Relaxed point defects in CdGeAs2 (I-42d)

Each is one defect in a periodic cell, named by the atoms that it adds and removes. Nearby atoms may have rearranged, and its site needn't be the most stable one. Unless it was free, the lattice is the bulk crystal's, which may come from another functional.

Sb in place of one Ge atom (As24Cd12Ge11Sb, charge -1), relaxed in r2SCAN:
48
Lattice="2.9909 -8.9726 -5.6466 2.9909 8.9726 -5.6466 8.9726 -2.9909 5.6466" pbc="T T T"
Cd 6.088 2.832 -8.485
Cd 6.117 -2.871 -8.422
As 7.666 -1.072 -7.304
As 4.362 1.396 -7.078
As 4.529 -4.53 -7.04
Cd 8.877 -2.903 -5.901
Cd 8.958 2.75 -5.651
Ge 6.017 5.906 -5.68
Ge 6.03 -5.867 -5.646
Sb 5.637 -0.412 -5.6
Cd 14.887 -2.884 -5.524
Cd 3.043 -2.998 -5.438
As 10.582 -1.518 -4.376
As 4.84 -7.501 -4.308
As 7.321 -4.334 -4.254
As 7.159 1.364 -4.264
As 13.263 -4.454 -4.18
As 4.653 4.49 -4.233
As 4.267 -1.537 -3.59
Ge 6.303 -9.059 -3.082
Ge 11.884 -2.935 -2.852
Cd 8.972 -0.014 -2.941
Ge 5.972 2.964 -2.877
Cd 9.012 -5.814 -2.823
Ge 11.961 2.901 -2.815
Ge 5.925 -3.041 -2.708
Cd 2.64 0.149 -2.361
As 10.495 -10.278 -1.462
As 7.596 -7.63 -1.537
As 7.605 -1.748 -1.466
As 7.461 4.335 -1.479
As 10.383 1.641 -1.437
As 4.497 1.735 -1.371
As 4.509 -4.476 -1.349
As 10.559 -4.313 -1.317
As 1.306 -1.787 -1.204
Cd 6.197 0.063 -0.206
Ge 8.99 -8.977 -0.058
Ge 8.998 -3.038 0.049
Cd 11.894 0.051 0.021
Ge 8.967 3.06 -0.033
As 4.566 -1.544 1.101
As 7.65 -4.608 1.385
As 7.633 1.59 1.401
As 10.317 -7.589 1.46
As 10.276 -1.463 1.481
Cd 6.028 -3.014 2.741
Ge 8.979 0.112 2.829

Sb in place of one Ge atom (As48Cd24Ge23Sb, charge +1), relaxed in r2SCAN:
96
Lattice="-8.9726 -8.9726 -5.6466 8.9726 -8.9726 -5.6466 5.9817 -5.9817 11.2932" pbc="T T T"
As 1.678 -16.457 -9.908
Cd 0.047 -14.904 -8.533
As 1.582 -19.368 -7.174
As -4.496 -13.282 -7.071
As 1.503 -13.282 -7.058
Cd 3.029 -14.921 -5.668
Ge -5.985 -11.958 -5.66
Ge 5.983 -11.967 -5.662
Ge 0.002 -11.967 -5.646
Cd 2.979 -9.004 -5.647
As -4.638 -10.477 -4.262
As 7.298 -10.46 -4.26
As 4.631 -7.474 -4.256
As 4.669 -19.443 -4.238
As -1.323 -13.463 -4.24
As 4.67 -13.443 -4.228
As 1.314 -10.48 -4.226
As -1.325 -7.483 -4.232
As 1.416 -16.373 -4.122
Cd 8.93 -12.016 -2.89
Ge -5.935 -8.956 -2.869
Ge 5.938 -8.989 -2.868
Cd 3.043 -17.993 -2.76
Ge 5.981 -14.955 -2.825
Ge -0.016 -14.91 -2.774
Cd -2.986 -11.963 -2.823
Cd 2.989 -11.963 -2.82
Ge -0.003 -8.976 -2.82
Cd -2.99 -5.982 -2.827
Cd 2.977 -5.982 -2.822
As 7.399 -7.555 -1.528
As 4.485 -22.258 -1.416
As -1.484 -16.274 -1.387
As 4.499 -16.267 -1.396
As 1.501 -13.611 -1.385
As 7.479 -13.642 -1.413
As -1.494 -10.299 -1.41
As 4.492 -10.297 -1.408
As -4.485 -7.652 -1.411
As 1.495 -7.658 -1.418
As -1.491 -4.32 -1.414
Cd 5.995 -17.949 0.001
Ge 2.986 -14.96 0.012
Ge 8.976 -14.963 0
Cd -0.007 -11.951 0.023
Cd 5.949 -12.009 -0.022
Ge -2.986 -8.974 -0.003
Ge 2.985 -8.976 -0.003
Sb 8.975 -8.976 -0.003
Cd -0.002 -5.996 -0.008
Cd 5.942 -5.953 0.025
As 4.3 -19.433 1.395
As 1.668 -16.452 1.416
As 7.654 -16.451 1.412
As -1.672 -13.461 1.414
As 4.301 -13.47 1.424
As 10.293 -13.465 1.41
As 1.673 -10.462 1.418
As -1.672 -7.48 1.411
As 4.302 -7.481 1.41
As 1.681 -4.499 1.388
As 7.554 -10.547 1.522
Ge 2.991 -17.946 2.826
Ge 8.979 -17.945 2.822
Cd -0.001 -14.954 2.822
Cd 5.978 -14.967 2.818
Cd 11.968 -14.959 2.824
Ge -2.987 -11.966 2.828
Ge 2.987 -11.962 2.829
Cd -0.001 -8.97 2.823
Ge 2.989 -5.98 2.827
Ge 8.985 -12.01 2.868
Cd 5.929 -8.929 2.888
As 4.492 -16.635 4.229
As 10.47 -16.625 4.228
As 1.497 -13.289 4.23
As -1.494 -10.64 4.227
As 1.499 -7.307 4.233
As 4.501 -4.67 4.224
As 7.464 -13.31 4.251
As 4.475 -10.654 4.251
As 10.456 -10.649 4.252
Cd -2.986 -14.956 5.625
Cd 3.008 -14.952 5.628
Ge 0.006 -11.958 5.633
Ge 11.963 -11.972 5.645
Ge 5.978 -11.97 5.656
Cd 2.984 -8.973 5.656
Cd 8.97 -8.979 5.672
Ge 5.978 -5.983 5.658
Cd 3.03 -3.031 5.675
As 1.319 -10.474 7.058
As 7.292 -10.472 7.061
As 4.657 -7.481 7.057
Ge 5.977 -8.973 8.472
As 7.476 -7.651 9.87

Sb in place of one Ge atom (As24Cd12Ge11Sb, charge +1), relaxed in HSE06:
48
Lattice="2.9909 -8.9726 -5.6466 2.9909 8.9726 -5.6466 8.9726 -2.9909 5.6466" pbc="T T T"
Cd 5.932 -3.027 -8.531
As 7.544 -1.406 -7.167
As 4.411 1.393 -7.165
As 4.482 -4.664 -7.061
Ge 5.979 -5.981 -5.663
Sb 5.977 -0.008 -5.659
Cd 8.986 -3.019 -5.617
As 4.668 -7.48 -4.253
As 13.269 -4.485 -4.262
As 7.29 -4.492 -4.236
As 10.632 -1.487 -4.247
As 4.675 4.483 -4.242
As 4.577 -1.561 -4.121
As 7.375 1.555 -4.127
Ge 6.019 -8.957 -2.871
Cd 3.027 -5.943 -2.881
Ge 11.92 -3.024 -2.871
Cd 8.969 -5.977 -2.824
Ge 6 -3.032 -2.785
Cd 9.015 -0.038 -2.762
Cd 2.939 0.051 -2.766
Ge 5.965 3.024 -2.785
As 10.475 -10.297 -1.412
As 7.477 -7.654 -1.413
As 4.489 -4.336 -1.39
As 10.469 -4.321 -1.405
As 1.489 -1.685 -1.403
As 7.477 -1.681 -1.39
As 4.499 1.672 -1.39
As 10.478 1.679 -1.4
As 7.491 4.324 -1.402
Ge 8.97 -8.986 -0.026
Cd 6.026 -5.967 0.004
Cd 11.943 -6.015 -0.014
Ge 2.994 -2.997 -0.014
Ge 8.978 -3.003 -0.002
Cd 0.001 -0.002 -0.005
Cd 6.002 0.004 0.013
Cd 11.945 0.016 0.03
Ge 8.964 2.977 -0.012
As 10.265 -7.485 1.402
As 7.663 -4.473 1.432
As 4.321 -1.504 1.392
As 10.28 -1.492 1.411
As 7.653 1.505 1.424
Ge 8.973 -5.987 2.817
Cd 5.984 -2.977 2.824
Ge 8.967 -0.001 2.819

Sb in place of one Ge atom (As24Cd12Ge11Sb, charge -1), relaxed in HSE06:
48
Lattice="2.9909 -8.9726 -5.6466 2.9909 8.9726 -5.6466 8.9726 -2.9909 5.6466" pbc="T T T"
Cd 5.924 0.099 -11.168
Cd 6.087 2.831 -8.471
Cd 6.118 -2.86 -8.424
As 7.663 -1.053 -7.296
As 4.377 1.369 -7.066
As 4.52 -4.524 -7.048
Cd 8.877 -2.887 -5.891
Ge 6.015 -5.87 -5.659
Sb 5.652 -0.401 -5.589
Cd 8.954 2.756 -5.644
Cd 3.038 -2.994 -5.44
As 10.589 -1.511 -4.359
As 4.847 -7.498 -4.296
As 7.305 -4.341 -4.267
As 7.151 1.353 -4.269
As 13.255 -4.461 -4.188
As 4.663 4.492 -4.231
As 4.288 -1.524 -3.615
Ge 6.298 -9.066 -3.082
Ge 11.892 -2.939 -2.85
Cd 8.968 -0.014 -2.927
Ge 5.976 2.96 -2.88
Cd 9 -5.815 -2.823
Ge 11.969 2.902 -2.818
Ge 5.923 -3.038 -2.719
Cd 2.656 0.145 -2.382
As 10.501 -10.276 -1.454
As 7.577 -7.637 -1.533
As 7.591 -1.753 -1.464
As 7.45 4.333 -1.473
As 4.517 -4.464 -1.351
As 10.398 1.647 -1.432
As 4.5 1.742 -1.373
As 10.557 -4.308 -1.323
As 1.314 -1.785 -1.213
Cd 6.189 0.063 -0.199
Ge 8.984 -8.98 -0.062
Ge 3.026 -3.067 -0.041
Ge 8.993 -3.04 0.042
Cd 11.908 0.041 0.023
Ge 8.962 3.054 -0.039
As 4.558 -1.549 1.101
As 7.657 -4.602 1.393
As 7.64 1.592 1.408
As 10.31 -7.595 1.455
As 10.267 -1.47 1.474
Cd 6.024 -3.014 2.747
Ge 8.981 0.105 2.829

One interstitial H atom (As24Cd12Ge12H, charge +1), loosely relaxed in r2SCAN:
49
Lattice="2.9909 -8.9726 -5.6466 2.9909 8.9726 -5.6466 8.9726 -2.9909 5.6466" pbc="T T T"
Cd 5.985 -3.001 -8.515
Ge 9.049 -0.08 -8.461
Cd 5.552 3.245 -8.214
As 4.486 -4.673 -7.104
As 7.476 -1.346 -7.091
As 4.422 1.254 -7.041
Ge 6.074 -5.945 -5.773
Cd 3.04 -2.967 -5.708
Cd 8.982 -2.987 -5.661
Cd 14.827 -3 -5.68
Ge 6.008 -0.005 -5.681
As 4.835 -7.63 -4.421
As 7.317 -4.492 -4.259
As 4.662 -1.482 -4.271
As 7.319 1.502 -4.278
As 4.65 4.482 -4.279
As 13.251 -4.515 -4.24
As 10.62 -1.478 -4.247
H 4.369 -6.563 -3.418
Cd 8.985 -6 -2.868
Ge 5.963 -3.001 -2.888
Ge 11.914 -3.016 -2.869
Cd 2.974 -0.012 -2.866
Ge 5.997 2.996 -2.889
Cd 8.953 0.014 -2.837
Cd 8.951 5.979 -2.832
As 7.461 -1.686 -1.462
As 4.52 1.646 -1.494
As 10.434 -10.271 -1.444
As 7.479 -7.639 -1.44
As 4.474 -4.312 -1.441
As 10.444 -4.333 -1.439
As 1.467 -1.635 -1.424
As 10.471 1.669 -1.443
As 7.464 4.311 -1.434
Ge 8.961 2.975 -0.05
Ge 8.944 -8.97 -0.028
Cd 5.982 -5.977 -0.031
Ge 2.966 -2.983 -0.041
Ge 8.948 -3 -0.049
Cd 6.002 -0.004 -0.046
Cd 11.924 -0.008 0.003
As 10.235 -7.376 1.313
As 7.604 -4.453 1.379
As 4.34 -1.516 1.356
As 10.271 -1.517 1.383
As 7.647 1.486 1.373
Ge 8.927 -5.932 2.785
Ge 8.962 -0.015 2.776

One interstitial H atom (As24Cd12Ge12H, charge -1), loosely relaxed in r2SCAN:
49
Lattice="2.9909 -8.9726 -5.6466 2.9909 8.9726 -5.6466 8.9726 -2.9909 5.6466" pbc="T T T"
Ge 8.954 -0.006 -8.482
Cd 5.983 -2.991 -8.426
As 4.535 1.263 -7.143
As 7.499 -1.345 -7.039
As 4.515 -4.583 -6.918
Cd 14.748 -2.908 -5.754
Ge 11.952 -0.115 -5.703
Ge 5.968 -0.039 -5.663
Ge 5.981 -6 -5.628
Cd 8.968 -3.048 -5.632
Cd 8.93 2.985 -5.635
Ge 5.929 5.977 -5.646
As 4.628 -7.54 -4.297
As 13.266 -4.522 -4.251
As 4.61 4.456 -4.255
As 7.302 -4.521 -4.188
As 4.64 -1.497 -4.194
As 10.604 -1.537 -4.211
As 7.272 1.472 -4.237
Cd 3.016 -5.99 -2.906
Cd 8.945 -6.045 -2.769
Ge 5.964 -3.014 -2.813
Ge 11.943 -3.049 -2.846
Cd 8.954 -0.015 -2.825
Ge 5.962 2.991 -2.849
Ge 11.922 2.965 -2.845
Cd 2.958 -0.037 -2.746
As 10.566 -10.063 -1.553
As 7.477 4.359 -1.49
As 7.431 -7.686 -1.37
As 10.454 -4.364 -1.401
As 4.44 -4.325 -1.414
As 1.408 -1.673 -1.375
As 7.459 -1.687 -1.405
As 4.482 1.67 -1.407
As 10.432 1.657 -1.422
Cd 12.007 -0.064 -0.125
Ge 8.9 3.008 -0.056
Ge 8.94 -3.046 -0.018
Cd 5.937 -0.041 0.015
Cd 11.895 -5.986 0.112
As 10.386 -1.61 1.306
As 10.214 -7.531 1.41
As 7.595 -4.49 1.424
As 4.288 -1.534 1.438
As 7.594 1.521 1.359
H 10.487 1.255 1.48
Ge 9.505 0.417 2.354
Cd 6.084 -2.876 2.92

One interstitial H atom (As24Cd12Ge12H, atomic moments summing to 0.6 μB), relaxed in r2SCAN:
49
Lattice="2.9909 -8.9726 -5.6466 2.9909 8.9726 -5.6466 8.9726 -2.9909 5.6466" pbc="T T T"
Cd 5.98 -2.974 -8.516
Ge 9.011 -0.096 -8.456
Cd 5.588 3.216 -8.225
As 4.459 -4.639 -7.15
As 7.472 -1.372 -7.046
As 4.433 1.252 -7.03
Ge 6.037 -5.931 -5.804
Cd 3.037 -2.969 -5.703
Cd 14.811 -2.984 -5.673
Ge 6.007 -0.014 -5.659
Cd 8.976 -3.007 -5.625
As 4.847 -7.65 -4.464
As 7.296 -4.509 -4.253
As 13.239 -4.512 -4.252
As 4.66 -1.489 -4.253
As 10.63 -1.476 -4.254
As 7.335 1.503 -4.272
As 4.651 4.494 -4.273
H 4.406 -6.58 -3.456
Cd 8.975 -5.997 -2.858
Ge 5.976 -3.001 -2.878
Ge 11.914 -3.012 -2.862
Cd 2.977 -0.008 -2.859
Ge 6 2.994 -2.894
Cd 8.963 0 -2.838
Cd 8.948 5.983 -2.836
As 10.432 -10.264 -1.459
As 7.471 -7.658 -1.455
As 4.52 1.656 -1.504
As 4.49 -4.318 -1.441
As 10.446 -4.331 -1.43
As 7.469 -1.681 -1.441
As 1.472 -1.619 -1.401
As 10.48 1.668 -1.448
As 7.456 4.319 -1.438
Cd 5.981 0.001 -0.052
Ge 8.953 2.975 -0.062
Ge 8.949 -8.957 -0.029
Cd 5.994 -5.989 -0.044
Ge 2.975 -2.985 -0.042
Ge 8.952 -3.001 -0.038
Cd 11.934 -0.001 0.004
As 10.25 -7.376 1.337
As 7.61 -4.461 1.388
As 4.338 -1.517 1.354
As 10.279 -1.509 1.387
As 7.622 1.497 1.352
Ge 8.945 -5.929 2.797
Ge 8.946 0 2.758

One interstitial Li atom (As48Cd24Ge24Li, charge +1), relaxed in r2SCAN:
97
Lattice="-8.9726 -8.9726 -5.6466 8.9726 -8.9726 -5.6466 5.9817 -5.9817 11.2932" pbc="T T T"
As 1.681 -16.456 -9.896
Cd -0.033 -15.014 -8.513
As 1.498 -19.266 -7.059
As -4.483 -13.284 -7.054
As 1.474 -13.294 -7.098
Cd 2.993 -15.008 -5.651
Ge -0.049 -11.961 -5.655
Ge 6.033 -11.969 -5.658
Cd -3.007 -8.976 -5.645
Li 2.994 -11.965 -5.54
As -1.314 -7.49 -4.252
As 4.658 -19.44 -4.24
As 1.312 -16.456 -4.232
As -1.336 -13.464 -4.232
As 4.671 -13.45 -4.225
As -4.666 -10.472 -4.236
As 1.308 -10.474 -4.225
As 7.315 -10.461 -4.236
As 4.665 -7.466 -4.232
Cd 2.986 -17.955 -2.831
Ge -0.004 -14.955 -2.821
Ge 5.981 -14.979 -2.795
Cd -3.002 -11.96 -2.821
Cd 8.984 -11.962 -2.827
Ge -5.982 -8.975 -2.824
Ge 5.981 -8.972 -2.826
Ge -0.001 -8.945 -2.794
Cd -2.983 -5.993 -2.838
Cd 2.993 -5.969 -2.824
Cd 2.986 -11.962 -2.682
As 4.5 -22.249 -1.404
As -1.495 -16.276 -1.412
As 4.471 -16.286 -1.408
As 1.471 -13.65 -1.378
As 7.471 -13.623 -1.422
As -1.49 -10.298 -1.411
As 4.51 -10.28 -1.379
As -4.474 -7.657 -1.429
As 7.463 -7.656 -1.403
As 1.511 -7.641 -1.407
As -1.477 -4.334 -1.429
Ge 2.992 -20.932 -0.005
Cd 5.979 -17.958 -0.012
Ge 2.987 -14.964 0.015
Ge 8.972 -14.948 -0.018
Cd -5.978 -11.962 -0.005
Cd -0.012 -11.959 0.025
Cd 5.993 -11.972 0.023
Ge -2.992 -8.975 0.001
Ge 2.99 -8.969 0.016
Ge 8.97 -8.977 -0.004
Cd 0.012 -5.982 0.011
Cd 5.968 -5.987 0.005
Ge 2.988 -2.99 -0.002
As 4.309 -19.438 1.41
As 1.661 -16.457 1.412
As 7.637 -16.436 1.385
As -1.681 -13.466 1.414
As 4.304 -13.457 1.409
As 10.285 -13.451 1.394
As 1.667 -10.465 1.415
As 7.655 -10.462 1.417
As -1.677 -7.469 1.404
As 4.309 -7.478 1.421
As 1.674 -4.484 1.412
Ge 2.983 -17.948 2.824
Ge 8.974 -17.943 2.753
Cd -0.005 -14.957 2.819
Cd 5.974 -14.949 2.814
Cd 11.998 -14.894 2.778
Ge -2.989 -11.957 2.82
Ge 2.988 -11.962 2.827
Ge 8.977 -11.96 2.822
Cd -0.004 -8.964 2.821
Cd 5.981 -8.971 2.825
Ge 2.993 -5.978 2.827
As 4.472 -16.609 4.219
As 10.493 -16.614 4.194
As 1.496 -13.29 4.227
As 7.469 -13.279 4.218
As -1.494 -10.638 4.224
As 4.488 -10.645 4.228
As 10.467 -10.642 4.231
As 1.495 -7.3 4.228
As 4.484 -4.659 4.233
Cd -2.979 -14.957 5.637
Cd 8.973 -14.902 5.639
Ge -0.001 -11.967 5.629
Ge 5.983 -11.96 5.643
Cd 2.998 -8.969 5.628
Cd 8.971 -8.976 5.641
Ge 5.977 -5.982 5.643
As 1.334 -10.48 7.03
As 7.304 -10.469 7.052
As 4.658 -7.482 7.053
Ge 5.989 -8.971 8.465
As 7.478 -7.653 9.875

One interstitial Ag atom (AgAs24Cd12Ge12, charge -1), relaxed in r2SCAN:
49
Lattice="2.9909 -8.9726 -5.6466 2.9909 8.9726 -5.6466 8.9726 -2.9909 5.6466" pbc="T T T"
Cd 6.098 -0.199 -11.085
Cd 6.078 -2.907 -8.272
As 4.429 -4.814 -7.081
As 4.58 1.289 -7.133
As 7.575 -1.257 -6.958
Ge 6.015 -5.999 -5.666
Cd 3.045 -3.04 -5.691
Cd 9.007 -2.995 -5.566
Ge 11.922 -0.098 -5.563
Ge 6.011 0.03 -5.624
As 4.698 -1.524 -4.259
As 4.567 4.539 -4.333
As 4.689 -7.465 -4.21
As 13.226 -4.582 -4.205
As 7.344 -4.53 -4.208
As 7.3 1.555 -4.208
As 10.568 -1.471 -4.078
Cd 9.076 -6.052 -2.882
Cd 3.015 -5.914 -2.874
Cd 3.044 0.027 -2.89
Ge 5.914 3.101 -2.905
Ge 6.025 -8.941 -2.817
Ge 6.033 -3.002 -2.827
Ge 11.988 -3.022 -2.828
Ge 11.952 2.984 -2.834
Cd 8.919 0.073 -2.695
As 7.344 4.635 -1.728
As 1.535 -1.649 -1.48
As 4.527 1.697 -1.456
As 7.565 -7.673 -1.399
As 10.51 -4.351 -1.424
As 4.523 -4.317 -1.411
As 7.486 -1.695 -1.355
As 10.387 1.804 -1.361
As 10.337 -10.648 -1.063
Cd 12 -0.134 -0.159
Ge 8.651 3.232 -0.184
Ge 2.999 -2.966 -0.06
Cd 6.028 -6.011 -0.013
Ge 9.038 -3.024 -0.011
Cd 6.078 0.121 -0.015
As 4.295 -1.361 1.275
As 10.283 -7.474 1.385
As 7.664 -4.477 1.388
As 7.789 1.481 1.399
Ag 10.422 1.469 1.442
As 10.262 -1.51 1.452
Cd 6.022 -2.808 2.611
Ge 8.65 -0.285 3.017

One interstitial Ag atom (AgAs24Cd12Ge12, atomic moments summing to 0.6 μB), relaxed in r2SCAN:
49
Lattice="2.9909 -8.9726 -5.6466 2.9909 8.9726 -5.6466 8.9726 -2.9909 5.6466" pbc="T T T"
Cd 6.061 -0.105 -11.177
Cd 6.106 -2.872 -8.318
As 4.468 -4.742 -7.065
As 4.575 1.281 -7.14
As 7.574 -1.252 -6.966
Cd 3.061 2.845 -5.78
Ge 6.018 -5.996 -5.659
Cd 3.024 -3.013 -5.667
Cd 8.983 -2.989 -5.561
Ge 11.928 -0.055 -5.582
Ge 6.001 0.019 -5.625
As 4.593 4.518 -4.304
As 4.684 -7.464 -4.223
As 7.327 -4.516 -4.204
As 13.244 -4.526 -4.23
As 4.683 -1.514 -4.247
As 7.301 1.541 -4.221
As 10.589 -1.472 -4.123
Cd 3.021 -5.927 -2.866
Cd 3.025 0.006 -2.858
Ge 5.921 3.045 -2.885
Ge 6.022 -8.941 -2.827
Cd 9.038 -6.017 -2.845
Ge 6.004 -3.005 -2.825
Ge 11.963 -3.011 -2.826
Cd 8.914 0.041 -2.742
As 7.352 4.51 -1.601
As 1.518 -1.657 -1.453
As 7.539 -7.658 -1.398
As 4.507 -4.318 -1.404
As 10.494 -4.337 -1.41
As 7.476 -1.695 -1.379
As 4.506 1.676 -1.442
As 10.419 1.745 -1.398
As 10.378 -10.498 -1.196
Ge 8.782 3.154 -0.148
Cd 6.014 -6 -0.011
Ge 2.993 -2.976 -0.043
Ge 8.997 -3.022 -0.012
Cd 6.02 0.044 -0.022
As 4.299 -1.431 1.343
As 10.293 -7.475 1.395
As 7.65 -4.485 1.404
As 10.277 -1.522 1.432
As 7.698 1.493 1.378
Ag 10.453 1.496 1.426
Cd 5.988 -2.904 2.709
Ge 8.976 -5.982 2.806
Ge 8.794 -0.178 2.944

One interstitial O atom (As24Cd12Ge12O, charge -2), loosely relaxed in r2SCAN:
49
Lattice="2.9909 -8.9726 -5.6466 2.9909 8.9726 -5.6466 8.9726 -2.9909 5.6466" pbc="T T T"
Cd 5.966 -3.026 -8.47
As 7.516 -1.352 -7.054
As 4.492 1.351 -7.06
As 4.565 -4.624 -6.906
Cd 9.102 -3.078 -5.785
Ge 5.995 0.001 -5.695
Ge 6.029 -5.997 -5.599
Cd 3.007 -2.947 -5.621
Cd 8.966 3.018 -5.618
As 4.662 -7.497 -4.252
As 7.358 -4.446 -4.251
As 10.613 -1.483 -4.283
As 7.259 1.527 -4.259
As 4.712 4.521 -4.252
As 13.349 -4.373 -4.184
As 4.676 -1.454 -4.215
Cd 2.992 -5.97 -2.863
Ge 6.001 -2.986 -2.852
Ge 11.954 -2.935 -2.85
Cd 8.921 0.005 -2.927
Ge 5.983 -8.974 -2.826
Cd 8.933 -5.972 -2.792
Cd 2.964 -0.002 -2.791
Ge 6.043 3.084 -2.809
Cd 8.942 6.001 -2.644
As 10.549 -10.131 -1.581
As 10.512 1.628 -1.609
As 4.487 1.709 -1.462
As 7.455 -7.645 -1.381
As 4.489 -4.293 -1.438
As 10.481 -4.31 -1.434
As 1.454 -1.652 -1.386
As 7.486 -1.652 -1.436
As 7.626 4.151 -1.333
Cd 11.843 -11.835 -0.102
Ge 9.011 -9.032 -0.085
Ge 3.012 -2.955 -0.009
Ge 8.963 -3.009 -0.031
Cd 5.938 0.008 -0.048
Cd 11.956 0.11 -0.023
Ge 9.352 2.667 0.291
As 10.295 -7.474 1.346
As 10.366 -1.563 1.315
As 7.616 -4.429 1.422
As 4.35 -1.487 1.427
As 7.53 1.506 1.393
O 10.445 1.516 1.393
Ge 9.355 0.35 2.48
Ge 8.993 -5.958 2.736

One interstitial O atom (As24Cd12Ge12O, charge -1, atomic moments summing to 0.6 μB), loosely relaxed in r2SCAN:
49
Lattice="2.9909 -8.9726 -5.6466 2.9909 8.9726 -5.6466 8.9726 -2.9909 5.6466" pbc="T T T"
Cd 5.971 -3.035 -8.499
Ge 8.974 -0.012 -8.461
As 7.486 -1.355 -7.063
As 4.496 1.36 -7.059
As 4.574 -4.614 -6.914
Cd 9.049 -3.086 -5.747
Ge 5.976 0.002 -5.681
Ge 6.03 -5.994 -5.594
Cd 3.005 -2.95 -5.618
Cd 8.969 3.02 -5.619
As 4.668 -7.498 -4.25
As 10.62 -1.502 -4.295
As 7.28 1.507 -4.266
As 4.717 4.507 -4.251
As 7.342 -4.455 -4.223
As 13.342 -4.342 -4.21
As 4.664 -1.457 -4.21
Cd 2.999 -5.971 -2.863
Cd 8.936 -0.02 -2.93
Cd 8.928 -5.972 -2.773
Ge 5.993 -2.977 -2.841
Ge 11.954 -2.929 -2.829
Cd 2.956 0.002 -2.8
Ge 6.04 3.034 -2.816
Cd 9.007 6.021 -2.68
As 10.562 -10.12 -1.567
As 10.494 1.648 -1.616
As 4.479 1.699 -1.451
As 7.452 -7.654 -1.373
As 4.496 -4.301 -1.438
As 10.483 -4.312 -1.43
As 1.472 -1.661 -1.388
As 7.487 -1.65 -1.433
As 7.599 4.205 -1.378
Cd 11.894 -11.847 -0.106
Ge 9.012 -9.029 -0.071
Ge 3.023 -2.976 -0.003
Ge 8.971 -3.003 -0.034
Cd 5.934 -0.013 -0.048
Cd 11.946 0.12 -0.034
Ge 9.335 2.69 0.293
As 10.369 -1.546 1.308
As 10.302 -7.48 1.353
As 7.635 -4.438 1.411
As 4.347 -1.495 1.435
As 7.499 1.511 1.395
O 10.421 1.555 1.391
Ge 9.359 0.361 2.48
Ge 9.002 -5.96 2.739

One interstitial O atom (As48Cd24Ge24O), loosely relaxed in r2SCAN:
97
Lattice="-8.9726 -8.9726 -5.6466 8.9726 -8.9726 -5.6466 5.9817 -5.9817 11.2932" pbc="T T T"
As 1.378 -16.179 -10.126
O 2.491 -16.56 -8.764
Cd -0.112 -14.79 -8.464
As -4.458 -13.296 -7.051
As 1.486 -19.375 -6.963
As 1.518 -13.304 -7.028
Ge 0.02 -17.956 -5.62
Cd -2.946 -14.973 -5.649
Cd 3.026 -15.01 -5.637
Ge 0.007 -11.966 -5.638
Ge 6 -11.989 -5.642
Cd 3.016 -8.982 -5.641
As 4.684 -19.451 -4.226
As 1.337 -16.464 -4.218
As -1.308 -13.46 -4.225
As 4.684 -13.476 -4.231
As -4.648 -10.45 -4.247
As 1.335 -10.47 -4.236
As 7.317 -10.499 -4.223
As -1.308 -7.481 -4.218
As 4.691 -7.486 -4.232
Cd 3.015 -17.954 -2.814
Ge 0.015 -14.957 -2.816
Ge 6.009 -14.953 -2.802
Cd 3.015 -11.966 -2.835
Cd 8.984 -11.998 -2.823
Cd -2.971 -11.937 -2.827
Ge 0.026 -8.978 -2.811
Ge 6.02 -8.971 -2.816
Cd -3.033 -6.045 -2.808
Cd 3.02 -5.984 -2.828
Ge -5.807 -9.162 -2.525
As 4.532 -22.258 -1.381
As -1.477 -16.278 -1.406
As 4.508 -16.279 -1.405
As 1.522 -13.636 -1.422
As 7.497 -13.637 -1.383
As -1.438 -10.32 -1.386
As 4.519 -10.3 -1.42
As 1.527 -7.652 -1.417
As 7.537 -7.653 -1.428
As -1.5 -4.33 -1.445
As -4.343 -7.737 -1.237
Ge 3.001 -20.94 0
Cd 0.018 -17.954 0.003
Cd 6.004 -17.952 -0.018
Ge -2.973 -14.955 0
Ge 3.006 -14.953 -0.002
Ge 8.995 -14.967 0.021
Cd 0.041 -11.996 0.013
Cd 5.992 -11.967 0.015
Ge 3.029 -8.972 -0.007
Cd 0.031 -5.962 -0.044
Ge 3.014 -3.022 0.02
Cd 0.013 -0.128 -0.041
Ge -2.848 -9.008 0.116
As 4.24 -19.352 1.381
As 7.664 -16.472 1.414
As 1.644 -16.408 1.406
As -1.667 -13.455 1.415
As 4.327 -13.469 1.419
As 1.709 -10.472 1.392
As 7.655 -10.471 1.429
As 4.339 -7.476 1.415
As -1.581 -7.431 1.449
As 1.686 -4.506 1.42
As 10.303 -13.505 1.474
Ge 8.983 -17.96 2.837
Ge 2.952 -17.891 2.827
Cd 5.997 -14.97 2.824
Cd 0.002 -14.921 2.834
Ge -2.986 -11.956 2.822
Ge 3.011 -11.963 2.827
Ge 8.982 -11.97 2.839
Cd 5.986 -8.977 2.841
Cd 0.121 -8.899 2.787
Ge 3.021 -5.983 2.842
Cd 12.012 -14.976 2.865
As -1.484 -10.526 4.093
As 4.481 -16.612 4.245
As 10.488 -16.641 4.246
As 7.49 -13.302 4.24
As 1.478 -13.237 4.234
As 10.484 -10.651 4.233
As 4.498 -10.648 4.25
As 4.518 -4.652 4.232
As 1.563 -7.302 4.291
Ge -0.071 -11.845 5.53
Cd 2.992 -14.903 5.636
Ge 5.995 -11.981 5.651
Cd 2.997 -9.022 5.71
Cd 3.013 -3.069 5.722
As 7.321 -10.488 7.049
As 1.292 -10.513 7.07
As 4.685 -7.484 7.061
Ge 6.001 -8.995 8.459
As 7.526 -7.698 9.858
